Relaxed structures from a DFT study of interstitial O at the (114)[1-10] symmetric tilt grain boundary in C11b MoSi2

They can include metastable forms and reference structures, such as a clean host or a free molecule. Learned potentials proposed many of the starting structures, and made any amorphous part.

A slab (48 Mo, 1 O and 96 Si atoms, net moment 1.6 μB), relaxed in r2SCAN with the first 24 atoms held:
145
Lattice="6.792 -5.9819 0 6.792 5.9819 0 0 0 35.92" pbc="T T F"
Si 2.052 0.13 16.226
Si 6.58 0.13 16.226
Si 11.108 0.13 16.226
Si 6.548 -2.53 16.537
Si 4.284 3.452 16.537
Si 8.812 3.452 16.537
Mo 6.553 -5.111 17.121
Mo 4.289 0.871 17.121
Mo 8.817 0.871 17.121
Si 4.532 -1.551 17.494
Si 9.06 -1.551 17.494
Si 6.796 4.431 17.494
Si 7.612 -3.339 18.455
Si 5.348 2.643 18.455
Si 9.876 2.643 18.455
Mo 2.321 -0.945 18.718
Mo 6.849 -0.945 18.718
Mo 11.377 -0.945 18.718
Si 2.659 1.523 19.21
Si 7.187 1.523 19.21
Si 11.715 1.523 19.21
Si 4.719 -1.729 19.872
Si 9.247 -1.729 19.872
Si 6.983 4.253 19.872
O 4.315 2.921 6.345
Si 4.314 -2.695 6.463
Si 8.345 -2.674 6.517
Si 7.08 3.307 6.52
Mo 2.03 0.944 6.891
Mo 6.6 0.943 6.892
Mo 11.108 0.925 6.895
Si 2.15 -1.502 7.227
Si 6.481 -1.503 7.227
Si 11.108 -1.619 7.261
Si 6.56 -4.266 7.701
Si 8.863 1.714 7.7
Si 4.314 1.772 7.674
Mo 4.315 -0.813 8.245
Mo 8.863 -0.815 8.248
Mo 6.56 5.167 8.248
Si 4.315 -3.384 8.793
Si 8.922 -3.386 8.781
Si 6.498 2.594 8.781
Si 2.023 0.065 9.236
Si 6.607 0.064 9.236
Si 11.108 0.042 9.264
Mo 6.58 -2.499 9.708
Mo 8.841 3.483 9.707
Mo 4.314 3.469 9.759
Si 6.58 -5.053 10.212
Si 4.315 0.92 10.227
Si 8.843 0.928 10.212
Si 4.315 -1.648 10.684
Si 8.842 -1.641 10.681
Si 6.58 4.341 10.68
Mo 2.046 1.774 11.22
Mo 6.586 1.774 11.219
Mo 11.108 1.772 11.226
Si 2.05 -0.787 11.705
Si 6.58 -0.786 11.705
Si 11.108 -0.788 11.717
Si 6.58 -3.357 12.178
Si 4.316 2.622 12.19
Si 8.845 2.625 12.178
Mo 4.315 0.061 12.675
Mo 8.842 0.065 12.68
Mo 13.372 0.064 12.681
Si 4.314 -2.508 13.21
Si 8.842 -2.507 13.21
Si 6.579 3.475 13.21
Si 2.05 0.906 13.678
Si 6.579 0.905 13.678
Si 11.106 0.904 13.68
Mo 2.055 -1.634 14.177
Mo 6.581 -1.634 14.178
Mo 11.11 -1.636 14.181
Si 6.581 -4.227 14.678
Si 4.317 1.753 14.68
Si 8.845 1.755 14.678
Si 4.311 -0.774 15.114
Si 8.838 -0.773 15.113
Si 6.576 5.209 15.113
Mo 4.327 -3.341 15.626
Mo 8.855 -3.342 15.626
Mo 6.591 2.64 15.626
Mo 7.045 -5.198 20.284
Mo 4.781 0.784 20.284
Mo 9.309 0.784 20.284
Si 6.971 -2.632 20.782
Si 4.707 3.35 20.782
Si 9.235 3.35 20.782
Si 2.488 -0.047 21.236
Si 7.016 -0.047 21.236
Si 11.544 -0.047 21.236
Mo 4.738 -3.473 21.734
Mo 9.266 -3.473 21.734
Mo 7.002 2.509 21.734
Si 4.745 -0.902 22.273
Si 9.273 -0.902 22.273
Si 7.009 5.08 22.273
Si 7.003 -4.332 22.713
Si 4.739 1.65 22.713
Si 9.267 1.65 22.713
Mo 2.485 -1.769 23.214
Mo 7.013 -1.769 23.214
Mo 11.541 -1.769 23.214
Si 2.479 0.79 23.738
Si 7.007 0.79 23.738
Si 11.536 0.79 23.738
Si 4.747 -2.625 24.2
Si 9.275 -2.625 24.2
Si 7.011 3.357 24.2
Mo 0.217 -0.057 24.69
Mo 4.745 -0.057 24.69
Mo 9.273 -0.057 24.69
Si 7.012 -3.47 25.229
Si 4.748 2.512 25.229
Si 9.277 2.512 25.229
Si 2.482 -0.901 25.708
Si 7.01 -0.901 25.708
Si 11.538 -0.901 25.708
Mo 2.482 1.649 26.193
Mo 7.01 1.649 26.193
Mo 11.538 1.649 26.193
Si 4.745 -1.772 26.679
Si 9.273 -1.772 26.679
Si 7.009 4.21 26.679
Si 7.031 -5.211 27.121
Si 4.767 0.771 27.121
Si 9.295 0.771 27.121
Mo 7.006 -2.631 27.639
Mo 4.742 3.351 27.639
Mo 9.27 3.351 27.639
Si 2.47 -0.079 28.255
Si 6.998 -0.079 28.255
Si 11.526 -0.079 28.255
Si 4.682 -3.392 28.651
Si 9.21 -3.392 28.651
Si 6.946 2.59 28.651
Mo 4.742 -0.885 29.031
Mo 9.27 -0.885 29.031
Mo 7.006 5.096 29.031
Si 6.707 -4.49 29.423
Si 4.443 1.492 29.423
Si 8.971 1.492 29.423

A slab (48 Mo, 1 O and 96 Si atoms, net moment 1.7 μB), relaxed in r2SCAN with the first 24 atoms held:
145
Lattice="6.792 -5.9819 0 6.792 5.9819 0 0 0 35.92" pbc="T T F"
Si 2.052 0.13 16.226
Si 6.58 0.13 16.226
Si 11.108 0.13 16.226
Si 6.548 -2.53 16.537
Si 4.284 3.452 16.537
Si 8.812 3.452 16.537
Mo 6.553 -5.111 17.121
Mo 4.289 0.871 17.121
Mo 8.817 0.871 17.121
Si 4.532 -1.551 17.494
Si 9.06 -1.551 17.494
Si 6.796 4.431 17.494
Si 7.612 -3.339 18.455
Si 5.348 2.643 18.455
Si 9.876 2.643 18.455
Mo 2.321 -0.945 18.718
Mo 6.849 -0.945 18.718
Mo 11.377 -0.945 18.718
Si 2.659 1.523 19.21
Si 7.187 1.523 19.21
Si 11.715 1.523 19.21
Si 4.719 -1.729 19.872
Si 9.247 -1.729 19.872
Si 6.983 4.253 19.872
O 7.068 -2.193 5.806
Si 8.595 -2.664 6.392
Si 3.918 -2.669 6.503
Si 6.221 3.345 6.489
Mo 2.037 0.937 6.89
Mo 11.119 0.945 6.891
Mo 6.567 0.99 6.879
Si 6.54 -1.461 7.245
Si 1.95 -1.563 7.25
Si 11.032 -1.538 7.252
Si 4.296 1.746 7.675
Si 8.833 1.743 7.673
Si 6.567 -4.331 7.768
Mo 4.333 -0.814 8.249
Mo 8.833 -0.81 8.275
Mo 6.574 5.173 8.285
Si 4.35 -3.382 8.789
Si 8.837 -3.365 8.761
Si 6.6 2.6 8.794
Si 2.053 0.06 9.232
Si 11.109 0.057 9.241
Si 6.585 0.069 9.254
Mo 6.577 -2.51 9.704
Mo 4.31 3.476 9.708
Mo 8.846 3.476 9.716
Si 6.583 -5.063 10.231
Si 4.313 0.931 10.207
Si 8.845 0.932 10.214
Si 4.321 -1.641 10.679
Si 8.844 -1.645 10.685
Si 6.579 4.334 10.695
Mo 2.051 1.774 11.22
Mo 6.576 1.774 11.229
Mo 11.106 1.773 11.225
Si 2.056 -0.787 11.707
Si 6.58 -0.787 11.707
Si 11.104 -0.788 11.71
Si 6.58 -3.358 12.177
Si 4.315 2.622 12.18
Si 8.843 2.622 12.183
Mo 4.314 0.062 12.677
Mo 8.844 0.062 12.68
Mo 13.371 0.062 12.683
Si 4.315 -2.508 13.209
Si 8.841 -2.509 13.209
Si 6.577 3.474 13.213
Si 2.05 0.907 13.675
Si 6.579 0.904 13.679
Si 11.107 0.906 13.68
Mo 2.054 -1.634 14.179
Mo 6.581 -1.634 14.177
Mo 11.109 -1.635 14.178
Si 6.581 -4.227 14.678
Si 4.317 1.755 14.678
Si 8.845 1.755 14.679
Si 4.311 -0.773 15.113
Si 8.839 -0.774 15.114
Si 6.575 5.208 15.116
Mo 4.327 -3.341 15.627
Mo 8.854 -3.341 15.626
Mo 6.59 2.64 15.627
Mo 7.045 -5.198 20.284
Mo 4.782 0.784 20.284
Mo 9.309 0.784 20.284
Si 6.971 -2.632 20.782
Si 4.707 3.35 20.782
Si 9.235 3.35 20.782
Si 2.488 -0.046 21.236
Si 7.016 -0.047 21.236
Si 11.544 -0.047 21.236
Mo 4.738 -3.473 21.734
Mo 9.266 -3.473 21.734
Mo 7.002 2.509 21.735
Si 4.745 -0.902 22.273
Si 9.273 -0.902 22.273
Si 7.009 5.08 22.273
Si 7.003 -4.332 22.713
Si 4.739 1.65 22.713
Si 9.267 1.65 22.713
Mo 2.486 -1.769 23.214
Mo 7.013 -1.769 23.214
Mo 11.541 -1.769 23.214
Si 2.48 0.79 23.738
Si 7.008 0.79 23.738
Si 11.536 0.79 23.738
Si 4.748 -2.625 24.2
Si 9.275 -2.625 24.2
Si 7.011 3.357 24.2
Mo 0.217 -0.057 24.69
Mo 4.745 -0.057 24.69
Mo 9.273 -0.057 24.69
Si 7.013 -3.47 25.229
Si 4.749 2.512 25.229
Si 9.277 2.512 25.229
Si 2.482 -0.901 25.708
Si 7.01 -0.901 25.708
Si 11.538 -0.901 25.708
Mo 2.482 1.649 26.193
Mo 7.01 1.649 26.193
Mo 11.538 1.649 26.193
Si 4.745 -1.771 26.679
Si 9.273 -1.771 26.679
Si 7.009 4.21 26.679
Si 7.031 -5.211 27.121
Si 4.767 0.771 27.121
Si 9.295 0.771 27.121
Mo 7.006 -2.631 27.64
Mo 4.742 3.351 27.64
Mo 9.27 3.351 27.64
Si 2.47 -0.079 28.255
Si 6.998 -0.079 28.255
Si 11.526 -0.079 28.255
Si 4.682 -3.392 28.651
Si 9.21 -3.392 28.651
Si 6.946 2.59 28.651
Mo 4.742 -0.885 29.031
Mo 9.27 -0.885 29.031
Mo 7.006 5.097 29.031
Si 6.708 -4.49 29.423
Si 4.444 1.492 29.423
Si 8.972 1.492 29.423

A slab (48 Mo, 1 O and 96 Si atoms, net moment 2 μB), relaxed in r2SCAN with the first 24 atoms held:
145
Lattice="6.792 -5.9819 0 6.792 5.9819 0 0 0 35.92" pbc="T T F"
Si 2.052 0.13 16.226
Si 6.58 0.13 16.226
Si 11.108 0.13 16.226
Si 6.548 -2.53 16.537
Si 4.284 3.452 16.537
Si 8.812 3.452 16.537
Mo 6.553 -5.111 17.121
Mo 4.289 0.871 17.121
Mo 8.817 0.871 17.121
Si 4.532 -1.551 17.494
Si 9.06 -1.551 17.494
Si 6.796 4.431 17.494
Si 7.612 -3.339 18.455
Si 5.348 2.643 18.455
Si 9.876 2.643 18.455
Mo 2.321 -0.945 18.718
Mo 6.849 -0.945 18.718
Mo 11.377 -0.945 18.718
Si 2.659 1.523 19.21
Si 7.187 1.523 19.21
Si 11.715 1.523 19.21
Si 4.719 -1.729 19.872
Si 9.247 -1.729 19.872
Si 6.983 4.253 19.872
Si 4.021 -2.664 6.495
Si 8.549 -2.664 6.495
Si 6.285 3.318 6.495
Mo 2.046 0.941 6.883
Mo 6.574 0.941 6.883
Mo 11.102 0.941 6.883
Si 1.989 -1.564 7.262
Si 6.517 -1.564 7.262
Si 11.045 -1.564 7.262
Si 6.567 -4.23 7.66
Si 4.303 1.751 7.66
Si 8.831 1.752 7.66
Mo 4.311 -0.801 8.267
Mo 8.839 -0.801 8.267
Mo 6.575 5.181 8.267
Si 4.335 -3.384 8.798
Si 8.863 -3.384 8.798
Si 6.599 2.598 8.798
Si 2.05 0.057 9.235
Si 6.578 0.057 9.235
Si 11.106 0.057 9.235
Mo 6.578 -2.504 9.715
Mo 4.314 3.478 9.715
Mo 8.842 3.478 9.715
Si 6.58 -5.054 10.209
Si 4.316 0.927 10.209
Si 8.844 0.928 10.209
Si 4.318 -1.641 10.687
Si 8.846 -1.641 10.687
Si 6.582 4.341 10.687
Mo 2.05 1.774 11.224
Mo 6.578 1.774 11.224
Mo 11.106 1.774 11.224
Si 2.052 -0.785 11.707
Si 6.58 -0.785 11.707
Si 11.108 -0.785 11.707
Si 6.58 -3.359 12.182
Si 4.316 2.623 12.182
Si 8.844 2.623 12.182
Mo 4.315 0.063 12.678
Mo 8.843 0.063 12.678
Mo 13.371 0.063 12.678
Si 4.314 -2.508 13.21
Si 8.842 -2.508 13.21
Si 6.578 3.474 13.21
Si 2.051 0.905 13.679
Si 6.579 0.905 13.679
Si 11.107 0.905 13.679
Mo 2.054 -1.634 14.179
Mo 6.582 -1.634 14.179
Mo 11.11 -1.634 14.179
Si 6.581 -4.227 14.678
Si 4.317 1.755 14.678
Si 8.845 1.755 14.678
Si 4.311 -0.773 15.113
Si 8.839 -0.773 15.113
Si 6.575 5.209 15.113
Mo 4.327 -3.342 15.626
Mo 8.854 -3.341 15.627
Mo 6.59 2.64 15.626
Mo 7.045 -5.199 20.286
Mo 4.781 0.783 20.286
Mo 9.309 0.783 20.284
Si 6.971 -2.633 20.781
Si 4.706 3.349 20.781
Si 9.233 3.35 20.781
Si 2.487 -0.045 21.236
Si 7.015 -0.047 21.236
Si 11.543 -0.048 21.234
Mo 4.737 -3.474 21.732
Mo 9.265 -3.473 21.737
Mo 7.002 2.509 21.735
Si 4.743 -0.901 22.273
Si 9.27 -0.903 22.274
Si 7.007 5.082 22.276
Si 7.003 -4.33 22.716
Si 4.738 1.65 22.715
Si 9.266 1.65 22.71
Mo 2.484 -1.768 23.214
Mo 7.011 -1.77 23.216
Mo 11.54 -1.772 23.215
Si 2.479 0.794 23.744
Si 7.007 0.79 23.736
Si 11.533 0.781 23.728
Si 4.746 -2.632 24.187
Si 9.274 -2.625 24.204
Si 7.007 3.358 24.198
Mo 0.216 -0.053 24.694
Mo 4.746 -0.063 24.69
Mo 9.273 -0.055 24.692
Si 7.005 -3.47 25.241
Si 4.741 2.506 25.233
Si 9.272 2.512 25.221
Si 2.469 -0.888 25.702
Si 7.013 -0.911 25.701
Si 11.536 -0.908 25.706
Mo 7.02 1.647 26.196
Mo 11.537 1.643 26.19
Mo 2.473 1.663 26.209
Si 4.74 -1.795 26.636
Si 9.243 -1.764 26.695
Si 7.012 4.22 26.677
Si 4.749 0.791 27.146
Si 9.296 0.764 27.131
Si 6.96 -5.197 27.16
Mo 4.744 3.34 27.63
Mo 9.287 3.356 27.628
Mo 6.989 -2.636 27.666
Si 2.548 -0.113 28.241
Si 7.056 -0.029 28.24
Si 11.547 -0.119 28.26
Si 4.49 -3.684 28.651
Si 9.388 -3.323 28.693
Si 6.967 2.593 28.681
Mo 4.823 -0.947 28.954
Mo 7.008 5.074 29.026
Mo 9.291 -0.848 29.055
Si 7.661 -4.624 29.462
O 5.661 -2.857 29.507
Si 4.822 1.407 29.532
Si 9.001 1.546 29.479

A slab (48 Mo and 96 Si atoms, net moment 1.8 μB), relaxed in r2SCAN with the first 24 atoms held:
144
Lattice="6.792 -5.9819 0 6.792 5.9819 0 0 0 35.92" pbc="T T F"
Si 2.052 0.13 16.226
Si 6.58 0.13 16.226
Si 11.108 0.13 16.226
Si 6.548 -2.53 16.537
Si 4.284 3.452 16.537
Si 8.812 3.452 16.537
Mo 6.553 -5.111 17.121
Mo 4.289 0.871 17.121
Mo 8.817 0.871 17.121
Si 4.532 -1.551 17.494
Si 9.06 -1.551 17.494
Si 6.796 4.431 17.494
Si 7.612 -3.339 18.455
Si 5.348 2.643 18.455
Si 9.876 2.643 18.455
Mo 2.321 -0.945 18.718
Mo 6.849 -0.945 18.718
Mo 11.377 -0.945 18.718
Si 2.659 1.523 19.21
Si 7.187 1.523 19.21
Si 11.715 1.523 19.21
Si 4.719 -1.729 19.872
Si 9.247 -1.729 19.872
Si 6.983 4.253 19.872
Si 4.021 -2.664 6.495
Si 8.549 -2.664 6.495
Si 6.285 3.318 6.495
Mo 2.046 0.941 6.883
Mo 6.574 0.941 6.883
Mo 11.102 0.941 6.883
Si 1.989 -1.564 7.262
Si 6.517 -1.564 7.262
Si 11.045 -1.564 7.262
Si 6.567 -4.23 7.659
Si 4.303 1.752 7.659
Si 8.831 1.752 7.659
Mo 4.311 -0.801 8.267
Mo 8.839 -0.801 8.267
Mo 6.575 5.181 8.267
Si 4.335 -3.384 8.798
Si 8.863 -3.384 8.798
Si 6.599 2.598 8.798
Si 2.05 0.057 9.235
Si 6.578 0.057 9.235
Si 11.106 0.057 9.235
Mo 6.578 -2.504 9.715
Mo 4.314 3.478 9.715
Mo 8.842 3.478 9.715
Si 6.58 -5.054 10.209
Si 4.316 0.927 10.209
Si 8.844 0.928 10.209
Si 4.318 -1.641 10.687
Si 8.846 -1.641 10.687
Si 6.582 4.341 10.687
Mo 2.05 1.774 11.224
Mo 6.578 1.774 11.224
Mo 11.106 1.774 11.224
Si 2.053 -0.785 11.707
Si 6.58 -0.785 11.707
Si 11.108 -0.785 11.707
Si 6.58 -3.359 12.182
Si 4.316 2.623 12.182
Si 8.844 2.623 12.182
Mo 4.315 0.063 12.678
Mo 8.843 0.063 12.678
Mo 13.371 0.063 12.678
Si 4.314 -2.508 13.21
Si 8.842 -2.508 13.21
Si 6.578 3.474 13.21
Si 2.051 0.905 13.679
Si 6.579 0.905 13.679
Si 11.107 0.905 13.679
Mo 2.054 -1.634 14.179
Mo 6.582 -1.634 14.179
Mo 11.11 -1.634 14.179
Si 6.581 -4.227 14.678
Si 4.317 1.755 14.678
Si 8.845 1.755 14.678
Si 4.311 -0.773 15.113
Si 8.839 -0.773 15.113
Si 6.575 5.209 15.113
Mo 4.327 -3.341 15.626
Mo 8.855 -3.341 15.626
Mo 6.591 2.641 15.626
Mo 7.045 -5.199 20.284
Mo 4.781 0.783 20.284
Mo 9.309 0.783 20.284
Si 6.971 -2.633 20.782
Si 4.707 3.349 20.782
Si 9.235 3.349 20.782
Si 2.487 -0.047 21.236
Si 7.015 -0.047 21.236
Si 11.543 -0.047 21.236
Mo 4.738 -3.474 21.734
Mo 9.266 -3.474 21.734
Mo 7.002 2.508 21.734
Si 4.743 -0.903 22.273
Si 9.271 -0.903 22.273
Si 7.007 5.079 22.273
Si 7.002 -4.332 22.713
Si 4.738 1.65 22.713
Si 9.266 1.65 22.713
Mo 2.484 -1.77 23.214
Mo 7.012 -1.77 23.214
Mo 11.54 -1.769 23.214
Si 2.479 0.789 23.738
Si 7.007 0.789 23.738
Si 11.535 0.789 23.738
Si 4.743 -2.626 24.2
Si 9.271 -2.626 24.2
Si 7.007 3.356 24.2
Mo 0.218 -0.058 24.69
Mo 4.746 -0.058 24.689
Mo 9.274 -0.058 24.69
Si 7.006 -3.471 25.229
Si 4.742 2.511 25.229
Si 9.27 2.511 25.229
Si 2.478 -0.902 25.708
Si 7.006 -0.902 25.709
Si 11.534 -0.902 25.709
Mo 2.48 1.649 26.193
Mo 7.008 1.649 26.193
Mo 11.536 1.648 26.193
Si 4.745 -1.773 26.679
Si 9.273 -1.773 26.679
Si 7.009 4.209 26.679
Si 6.986 -5.212 27.121
Si 4.722 0.77 27.121
Si 9.25 0.771 27.121
Mo 7.014 -2.632 27.639
Mo 4.75 3.35 27.639
Mo 9.277 3.35 27.639
Si 2.492 -0.079 28.256
Si 7.02 -0.079 28.256
Si 11.548 -0.079 28.256
Si 4.808 -3.393 28.652
Si 9.337 -3.392 28.652
Si 7.073 2.589 28.652
Mo 4.746 -0.888 29.03
Mo 9.274 -0.888 29.031
Mo 7.01 5.094 29.031
Si 7.314 -4.492 29.422
Si 5.05 1.489 29.423
Si 9.577 1.49 29.423

A slab (48 Mo, 1 O and 96 Si atoms, net moment 1 μB), relaxed in r2SCAN with the first 24 atoms held:
145
Lattice="6.792 -5.9819 0 6.792 5.9819 0 0 0 35.92" pbc="T T F"
Si 2.052 0.13 16.226
Si 6.58 0.13 16.226
Si 11.108 0.13 16.226
Si 6.548 -2.53 16.537
Si 4.284 3.452 16.537
Si 8.812 3.452 16.537
Mo 6.553 -5.111 17.121
Mo 4.289 0.871 17.121
Mo 8.817 0.871 17.121
Si 4.532 -1.551 17.494
Si 9.06 -1.551 17.494
Si 6.796 4.431 17.494
Si 7.612 -3.339 18.455
Si 5.348 2.643 18.455
Si 9.876 2.643 18.455
Mo 2.321 -0.945 18.718
Mo 6.849 -0.945 18.718
Mo 11.377 -0.945 18.718
Si 2.659 1.523 19.21
Si 7.187 1.523 19.21
Si 11.715 1.523 19.21
Si 4.719 -1.729 19.872
Si 9.247 -1.729 19.872
Si 6.983 4.253 19.872
O 5.325 -1.45 6.291
Si 4.047 -2.656 6.38
Si 9.112 -2.647 6.489
Si 6.65 3.287 6.47
Mo 6.54 0.945 6.918
Mo 2.027 0.961 6.867
Mo 11.117 0.965 6.885
Si 2.067 -1.538 7.219
Si 11.151 -1.544 7.22
Si 6.72 -1.685 7.332
Si 4.293 1.792 7.631
Si 6.583 -4.256 7.657
Si 8.826 1.734 7.682
Mo 4.339 -0.789 8.296
Mo 8.837 -0.796 8.272
Mo 6.593 5.169 8.257
Si 4.32 -3.367 8.764
Si 8.82 -3.398 8.801
Si 6.568 2.6 8.803
Si 2.081 0.06 9.224
Si 11.109 0.072 9.22
Si 6.582 0.052 9.254
Mo 6.579 -2.51 9.707
Mo 4.308 3.48 9.701
Mo 8.846 3.486 9.701
Si 6.579 -5.057 10.206
Si 4.304 0.927 10.219
Si 8.851 0.937 10.213
Si 4.318 -1.645 10.698
Si 8.84 -1.639 10.687
Si 6.578 4.341 10.677
Mo 2.049 1.779 11.226
Mo 6.578 1.77 11.227
Mo 11.11 1.778 11.221
Si 2.05 -0.782 11.703
Si 6.579 -0.789 11.714
Si 11.107 -0.784 11.704
Si 6.579 -3.367 12.191
Si 4.315 2.625 12.18
Si 8.844 2.625 12.178
Mo 4.316 0.063 12.682
Mo 8.842 0.063 12.676
Mo 13.37 0.061 12.676
Si 4.313 -2.508 13.211
Si 8.842 -2.508 13.212
Si 6.578 3.475 13.208
Si 2.051 0.904 13.68
Si 6.578 0.904 13.682
Si 11.105 0.907 13.675
Mo 2.054 -1.634 14.177
Mo 6.582 -1.635 14.18
Mo 11.109 -1.633 14.177
Si 6.581 -4.228 14.679
Si 4.316 1.756 14.678
Si 8.846 1.756 14.677
Si 4.311 -0.774 15.116
Si 8.84 -0.773 15.113
Si 6.575 5.208 15.113
Mo 4.326 -3.341 15.626
Mo 8.854 -3.342 15.627
Mo 6.591 2.641 15.625
Mo 7.046 -5.198 20.284
Mo 4.782 0.784 20.284
Mo 9.31 0.784 20.284
Si 6.971 -2.632 20.782
Si 4.707 3.349 20.782
Si 9.236 3.35 20.782
Si 2.488 -0.047 21.236
Si 7.016 -0.047 21.236
Si 11.544 -0.047 21.236
Mo 4.738 -3.473 21.734
Mo 9.266 -3.473 21.734
Mo 7.002 2.509 21.734
Si 4.746 -0.902 22.273
Si 9.274 -0.902 22.273
Si 7.01 5.08 22.273
Si 7.003 -4.332 22.713
Si 4.739 1.65 22.712
Si 9.267 1.65 22.712
Mo 2.486 -1.769 23.214
Mo 7.014 -1.769 23.214
Mo 11.542 -1.769 23.214
Si 2.48 0.79 23.738
Si 7.008 0.79 23.738
Si 11.536 0.79 23.738
Si 4.748 -2.625 24.2
Si 9.276 -2.625 24.2
Si 7.012 3.357 24.2
Mo 0.217 -0.057 24.69
Mo 4.745 -0.057 24.69
Mo 9.273 -0.057 24.69
Si 7.013 -3.47 25.229
Si 4.749 2.512 25.229
Si 9.277 2.512 25.229
Si 2.482 -0.901 25.708
Si 7.01 -0.901 25.708
Si 11.538 -0.901 25.708
Mo 2.482 1.649 26.192
Mo 7.01 1.649 26.192
Mo 11.538 1.649 26.193
Si 4.745 -1.772 26.679
Si 9.273 -1.772 26.679
Si 7.009 4.21 26.679
Si 7.031 -5.211 27.121
Si 4.767 0.771 27.121
Si 9.295 0.771 27.121
Mo 7.006 -2.631 27.639
Mo 4.742 3.351 27.639
Mo 9.27 3.351 27.639
Si 2.47 -0.079 28.255
Si 6.998 -0.079 28.255
Si 11.526 -0.079 28.255
Si 4.682 -3.392 28.651
Si 9.21 -3.392 28.65
Si 6.946 2.59 28.65
Mo 4.743 -0.885 29.031
Mo 9.27 -0.885 29.031
Mo 7.006 5.096 29.031
Si 6.708 -4.49 29.423
Si 4.444 1.492 29.423
Si 8.972 1.492 29.423

A slab (48 Mo, 1 O and 96 Si atoms, net moment 1 μB), relaxed in r2SCAN with the first 24 atoms held:
145
Lattice="6.792 -5.9819 0 6.792 5.9819 0 0 0 35.92" pbc="T T F"
Si 2.052 0.13 16.226
Si 6.58 0.13 16.226
Si 11.108 0.13 16.226
Si 6.548 -2.53 16.537
Si 4.284 3.452 16.537
Si 8.812 3.452 16.537
Mo 6.553 -5.111 17.121
Mo 4.289 0.871 17.121
Mo 8.817 0.871 17.121
Si 4.532 -1.551 17.494
Si 9.06 -1.551 17.494
Si 6.796 4.431 17.494
Si 7.612 -3.339 18.455
Si 5.348 2.643 18.455
Si 9.876 2.643 18.455
Mo 2.321 -0.945 18.718
Mo 6.849 -0.945 18.718
Mo 11.377 -0.945 18.718
Si 2.659 1.523 19.21
Si 7.187 1.523 19.21
Si 11.715 1.523 19.21
Si 4.719 -1.729 19.872
Si 9.247 -1.729 19.872
Si 6.983 4.253 19.872
O 7.837 -1.459 6.285
Si 9.115 -2.659 6.377
Si 4.035 -2.647 6.491
Si 6.501 3.29 6.469
Mo 6.614 0.948 6.918
Mo 2.039 0.964 6.886
Mo 11.133 0.962 6.867
Si 2.002 -1.544 7.221
Si 11.091 -1.537 7.218
Si 6.445 -1.675 7.335
Si 8.864 1.794 7.63
Si 6.576 -4.256 7.662
Si 4.329 1.734 7.685
Mo 4.32 -0.797 8.273
Mo 8.818 -0.787 8.293
Mo 6.565 5.168 8.257
Si 4.337 -3.397 8.801
Si 8.836 -3.367 8.763
Si 6.589 2.601 8.803
Si 2.049 0.072 9.221
Si 11.077 0.06 9.224
Si 6.574 0.053 9.255
Mo 6.577 -2.51 9.706
Mo 4.31 3.486 9.702
Mo 8.849 3.48 9.702
Si 6.578 -5.057 10.207
Si 4.307 0.937 10.213
Si 8.854 0.928 10.218
Si 4.318 -1.639 10.687
Si 8.841 -1.644 10.697
Si 6.579 4.341 10.678
Mo 2.049 1.779 11.22
Mo 6.58 1.77 11.227
Mo 11.11 1.779 11.226
Si 2.05 -0.784 11.704
Si 6.579 -0.789 11.714
Si 11.108 -0.782 11.703
Si 6.581 -3.367 12.191
Si 4.316 2.626 12.178
Si 8.845 2.625 12.18
Mo 4.315 0.063 12.676
Mo 8.841 0.063 12.681
Mo 13.371 0.061 12.676
Si 4.314 -2.508 13.212
Si 8.843 -2.508 13.21
Si 6.578 3.475 13.208
Si 2.05 0.907 13.675
Si 6.578 0.904 13.682
Si 11.105 0.904 13.679
Mo 2.054 -1.633 14.177
Mo 6.581 -1.635 14.18
Mo 11.109 -1.634 14.177
Si 6.581 -4.228 14.68
Si 4.316 1.756 14.678
Si 8.846 1.756 14.678
Si 4.31 -0.773 15.114
Si 8.839 -0.774 15.115
Si 6.575 5.208 15.113
Mo 4.327 -3.342 15.627
Mo 8.855 -3.341 15.625
Mo 6.59 2.641 15.625
Mo 7.046 -5.198 20.284
Mo 4.782 0.784 20.284
Mo 9.31 0.784 20.284
Si 6.971 -2.632 20.782
Si 4.707 3.349 20.782
Si 9.236 3.35 20.782
Si 2.488 -0.047 21.236
Si 7.016 -0.047 21.236
Si 11.544 -0.047 21.236
Mo 4.738 -3.473 21.734
Mo 9.266 -3.473 21.734
Mo 7.002 2.509 21.734
Si 4.746 -0.902 22.273
Si 9.274 -0.902 22.273
Si 7.01 5.08 22.273
Si 7.003 -4.332 22.712
Si 4.739 1.65 22.712
Si 9.267 1.65 22.712
Mo 2.486 -1.769 23.214
Mo 7.014 -1.769 23.214
Mo 11.542 -1.769 23.214
Si 2.48 0.79 23.738
Si 7.008 0.79 23.738
Si 11.536 0.79 23.738
Si 4.748 -2.625 24.2
Si 9.276 -2.625 24.2
Si 7.012 3.357 24.2
Mo 0.217 -0.057 24.69
Mo 4.745 -0.057 24.69
Mo 9.273 -0.057 24.69
Si 7.013 -3.47 25.229
Si 4.749 2.512 25.229
Si 9.277 2.512 25.229
Si 2.482 -0.901 25.708
Si 7.01 -0.901 25.708
Si 11.538 -0.901 25.708
Mo 2.482 1.649 26.192
Mo 7.01 1.649 26.192
Mo 11.538 1.649 26.192
Si 4.745 -1.772 26.679
Si 9.273 -1.772 26.679
Si 7.009 4.21 26.679
Si 7.031 -5.211 27.121
Si 4.767 0.771 27.121
Si 9.295 0.771 27.121
Mo 7.006 -2.631 27.639
Mo 4.742 3.351 27.639
Mo 9.27 3.351 27.639
Si 2.47 -0.079 28.255
Si 6.998 -0.079 28.255
Si 11.526 -0.079 28.255
Si 4.682 -3.392 28.651
Si 9.21 -3.392 28.651
Si 6.946 2.59 28.65
Mo 4.743 -0.886 29.031
Mo 9.27 -0.885 29.031
Mo 7.006 5.096 29.031
Si 6.708 -4.49 29.423
Si 4.444 1.492 29.423
Si 8.973 1.492 29.423
